Relaxed structures: P-3m1 CaCd2Sb2(0001) on P3221 SiO2(01-11)

5 cells of CaCd2Sb2(0001) on 3 of SiO2(01-11), with [11-20] along [2-1-10]; the film is strained by +4.5% and +1.6% in the plane and −1.9% along its normal. The learned potential PET-MAD placed the film on the substrate, for up to three pairs of terminations. DFT then relaxed up to 6 Å on each side of the interface, with the rest of the substrate held and the rest of the film rigid, and the same atoms of each slab alone.

The interface (15 Ca, 30 Cd, 108 O, 30 Sb and 54 Si atoms), relaxed in r2SCAN+rVV10:
237
Lattice="4.874 0 0 -2.437 20.5212 0 0 0 53.76" pbc="T T F"
O 3.545 5.478 6.611
O 1.108 12.318 6.611
O -1.329 19.159 6.611
O 1.809 3.472 7.41
O -0.628 10.313 7.41
O 1.808 17.153 7.41
Si 2.731 4.816 7.725
Si 0.294 11.656 7.725
Si -2.143 18.496 7.725
O -0.113 1.616 7.875
O 2.324 8.456 7.875
O -0.113 15.297 7.875
Si 1.31 2.265 8.295
Si 3.747 9.106 8.295
Si 1.31 15.946 8.295
O 2.303 0.99 8.424
O -0.134 7.83 8.424
O 2.303 14.671 8.424
O 1.646 5.864 8.514
O -0.791 12.705 8.514
O 1.646 19.545 8.514
Si 3.807 0.562 8.581
Si 1.37 7.403 8.581
Si -1.067 14.243 8.581
O 3.58 4.306 9.083
O 1.143 11.146 9.083
O -1.294 17.987 9.083
O 1.1 2.708 9.856
O 3.537 9.549 9.856
O 1.1 16.389 9.856
O 4.152 0.84 10.526
O 1.715 7.68 10.526
O -0.722 14.52 10.526
Si 3.594 4.703 10.614
Si 1.157 11.543 10.614
Si -1.28 18.384 10.614
O -0.288 5.973 10.898
O 2.149 12.813 10.898
O -0.288 19.654 10.898
Si 0.173 2.236 11.048
Si 2.61 9.077 11.048
Si 0.173 15.917 11.048
O 2.179 5.136 11.249
O -0.258 11.977 11.249
O 2.179 18.817 11.249
O 4.017 3.386 11.477
Si 1.16 6.329 11.468
O 1.58 10.226 11.477
Si -1.277 13.17 11.468
O -0.857 17.067 11.477
Si 1.16 20.01 11.468
O 1.107 1.922 12.304
O 3.544 8.762 12.304
O 1.107 15.603 12.304
O 1.107 6.646 13.044
O -1.33 13.487 13.044
O 1.107 20.327 13.044
Si 1.132 2.183 13.899
Si 3.569 9.024 13.899
Si 1.132 15.864 13.899
O 4.112 5.115 14.048
O 1.675 11.955 14.048
O -0.762 18.796 14.048
O 2.092 3.445 14.22
O -0.345 10.285 14.22
O 2.092 17.125 14.22
Si 0.173 6.402 14.335
Si 2.61 13.243 14.335
Si 0.173 20.083 14.335
O 4.529 2.519 14.45
O 2.092 9.36 14.45
O -0.345 16.2 14.45
O 1.675 0.849 14.622
O -0.762 7.689 14.622
O 1.675 14.53 14.622
Si 3.569 3.78 14.77
Si 1.132 10.621 14.77
Si -1.305 17.461 14.77
O 1.107 6.158 15.625
O -1.33 12.998 15.625
O 1.107 19.839 15.625
O 3.544 4.042 16.366
O 1.107 10.882 16.366
O -1.33 17.723 16.366
Si 1.132 6.419 17.221
Si -1.305 13.259 17.221
Si 1.132 20.1 17.221
O 1.675 2.51 17.369
O -0.762 9.351 17.369
O 1.675 16.191 17.369
O 4.529 0.84 17.541
O 2.092 7.68 17.541
O -0.345 14.521 17.541
Si 2.61 3.797 17.656
Si 0.173 10.638 17.656
Si 2.61 17.478 17.656
O -0.345 6.755 17.771
O 2.092 13.595 17.771
O -0.345 20.436 17.771
O 1.675 5.085 17.944
O -0.762 11.925 17.944
O 1.675 18.765 17.944
Si 1.132 1.176 18.092
Si 3.569 8.016 18.092
Si 1.132 14.857 18.092
O 3.544 3.553 18.947
O 1.107 10.394 18.947
O -1.33 17.234 18.947
O 1.107 1.437 19.687
O 3.544 8.277 19.687
O 1.107 15.118 19.687
Si 3.569 3.825 20.541
Si 1.102 10.652 20.549
Si -1.283 17.511 20.549
O -0.842 13.571 20.608
O 1.695 6.753 20.726
O 1.7 20.448 20.704
O -0.348 5.097 20.838
O 2.055 11.909 20.856
Si 0.116 14.837 20.933
O -0.312 18.765 20.86
Si 0.189 1.213 21.001
Si 2.623 8.048 20.985
O 2.09 4.159 21.09
O -0.377 10.991 21.097
O 2.111 17.852 21.075
O -0.754 16.155 21.241
O 4.128 2.509 21.274
O 1.671 9.322 21.274
Si 1.123 5.413 21.419
Si -1.348 12.261 21.412
Si 1.16 19.107 21.438
O 3.641 7.827 22.226
O 0.979 14.452 22.229
O 1.124 1.031 22.303
O 1.067 5.655 23.007
O -1.398 12.537 22.997
O 1.172 19.403 23.017
O 2.279 16.086 23.734
Si 3.658 8.096 23.81
Si 1.193 14.913 23.755
Si 1.225 1.239 23.905
O -0.714 17.855 23.861
O 2.21 2.504 24.224
O -0.277 9.34 24.229
O 2.14 8.379 24.296
O 1.734 11.013 24.251
Si 0.255 19.079 24.33
O 4.23 4.193 24.412
Si 0.344 5.486 24.438
Si 2.702 12.323 24.416
O -0.196 15.336 24.497
O 4.653 1.591 24.551
O -0.702 6.769 24.61
O 1.683 13.611 24.61
O -0.652 20.431 24.599
Si -1.332 16.575 24.674
Si 1.202 9.619 24.846
Si 3.633 2.789 24.945
O 1.408 5.431 25.62
O -1.208 12.187 25.659
O 1.065 18.795 25.661
Cd -0.144 13.766 26.475
Cd 2.805 6.867 26.691
Cd 2.479 17.125 26.878
Cd 0.632 20.206 27.295
Sb 1.611 9.448 27.378
Sb 3.363 2.755 27.538
Cd 0.94 4.273 27.514
Sb 0.242 7.027 28.39
Sb 0.831 15.294 28.401
Sb -1.791 19.369 28.515
Ca 0.387 1.464 29.982
Ca -1.665 14.188 29.95
Ca 0.553 17.972 29.996
Ca 2.773 5.744 30.121
Ca 0.21 9.735 30.158
Sb 0.379 4.326 31.71
Sb 0.423 12.502 31.734
Sb 2.841 0.264 31.799
Sb 2.759 8.437 31.788
Sb 2.863 16.663 31.861
Cd 2.835 2.987 32.744
Cd 0.398 7.092 32.744
Cd 2.835 11.196 32.744
Cd 0.398 15.3 32.744
Cd -2.039 19.404 32.744
Cd 2.841 0.216 34.732
Cd 0.404 4.321 34.732
Cd 2.841 8.425 34.732
Cd 0.404 12.529 34.732
Cd 2.841 16.633 34.732
Sb 2.838 2.969 35.696
Sb 0.401 7.073 35.696
Sb 2.838 11.177 35.696
Sb 0.401 15.281 35.696
Sb -2.036 19.386 35.696
Ca 0.402 1.602 37.455
Ca 2.839 5.706 37.455
Ca 0.402 9.81 37.455
Ca 2.839 13.915 37.455
Ca 0.402 18.019 37.455
Sb 2.837 0.233 39.218
Sb 0.4 4.337 39.218
Sb 2.837 8.441 39.218
Sb 0.4 12.546 39.218
Sb 2.837 16.65 39.218
Cd 2.835 2.987 40.181
Cd 0.398 7.092 40.181
Cd 2.835 11.196 40.181
Cd 0.398 15.3 40.181
Cd -2.039 19.404 40.181
Cd 2.841 0.216 42.17
Cd 0.404 4.321 42.17
Cd 2.841 8.425 42.17
Cd 0.404 12.529 42.17
Cd 2.841 16.633 42.17
Sb 2.838 2.969 43.134
Sb 0.401 7.073 43.134
Sb 2.838 11.177 43.134
Sb 0.401 15.281 43.134
Sb -2.036 19.386 43.134
Ca 0.404 1.612 44.851
Ca 2.841 5.716 44.851
Ca 0.404 9.82 44.851
Ca 2.841 13.925 44.851
Ca 0.404 18.029 44.851
Sb 2.831 0.222 46.789
Sb 0.394 4.326 46.789
Sb 2.831 8.431 46.789
Sb 0.394 12.535 46.789
Sb 2.831 16.639 46.789
Cd 2.831 2.983 47.247
Cd 0.394 7.087 47.247
Cd 2.831 11.191 47.247
Cd 0.394 15.295 47.247
Cd -2.043 19.399 47.247

The strained slab of P-3m1 CaCd2Sb2(0001) alone (15 Ca, 30 Cd and 30 Sb atoms), relaxed in r2SCAN+rVV10:
75
Lattice="4.874 0 0 -2.437 20.5212 0 0 0 33.6" pbc="T T F"
Cd 2.802 0.212 7.019
Cd 0.365 4.317 7.019
Cd 2.802 8.421 7.019
Cd 0.364 12.525 7.02
Cd 2.802 16.629 7.019
Sb 2.802 2.977 7.46
Sb 0.365 7.081 7.459
Sb 2.801 11.185 7.46
Sb 0.364 15.289 7.459
Sb -2.072 19.394 7.46
Ca 0.369 1.581 9.378
Ca 2.806 5.685 9.378
Ca 0.37 9.789 9.378
Ca 2.805 13.894 9.377
Ca 0.368 17.997 9.378
Sb 2.806 0.22 11.127
Sb 0.369 4.325 11.127
Sb 2.806 8.429 11.127
Sb 0.369 12.533 11.127
Sb 2.806 16.638 11.127
Cd 2.807 2.979 12.078
Cd 0.37 7.083 12.078
Cd 2.807 11.187 12.078
Cd 0.37 15.291 12.078
Cd -2.067 19.395 12.078
Cd 2.813 0.207 14.067
Cd 0.376 4.311 14.067
Cd 2.813 8.416 14.067
Cd 0.376 12.52 14.067
Cd 2.813 16.624 14.067
Sb 2.811 2.96 15.031
Sb 0.374 7.064 15.031
Sb 2.811 11.168 15.031
Sb 0.373 15.272 15.031
Sb -2.063 19.377 15.031
Ca 0.374 1.593 16.789
Ca 2.811 5.697 16.789
Ca 0.374 9.801 16.789
Ca 2.811 13.906 16.789
Ca 0.374 18.01 16.789
Sb 2.809 0.224 18.552
Sb 0.372 4.328 18.552
Sb 2.809 8.432 18.552
Sb 0.372 12.537 18.552
Sb 2.809 16.641 18.552
Cd 2.807 2.979 19.516
Cd 0.37 7.083 19.516
Cd 2.807 11.187 19.516
Cd 0.37 15.291 19.516
Cd -2.067 19.395 19.516
Cd 2.813 0.207 21.505
Cd 0.376 4.311 21.505
Cd 2.813 8.416 21.505
Cd 0.376 12.52 21.505
Cd 2.813 16.624 21.505
Sb 2.811 2.96 22.469
Sb 0.374 7.064 22.469
Sb 2.811 11.168 22.469
Sb 0.373 15.272 22.469
Sb -2.063 19.377 22.469
Ca 0.376 1.603 24.186
Ca 2.813 5.707 24.186
Ca 0.376 9.811 24.186
Ca 2.813 13.915 24.186
Ca 0.376 18.02 24.186
Sb 2.803 0.213 26.123
Sb 0.366 4.317 26.123
Sb 2.803 8.422 26.123
Sb 0.366 12.526 26.123
Sb 2.803 16.63 26.123
Cd 2.803 2.974 26.582
Cd 0.366 7.078 26.582
Cd 2.803 11.182 26.582
Cd 0.366 15.286 26.582
Cd -2.071 19.39 26.582
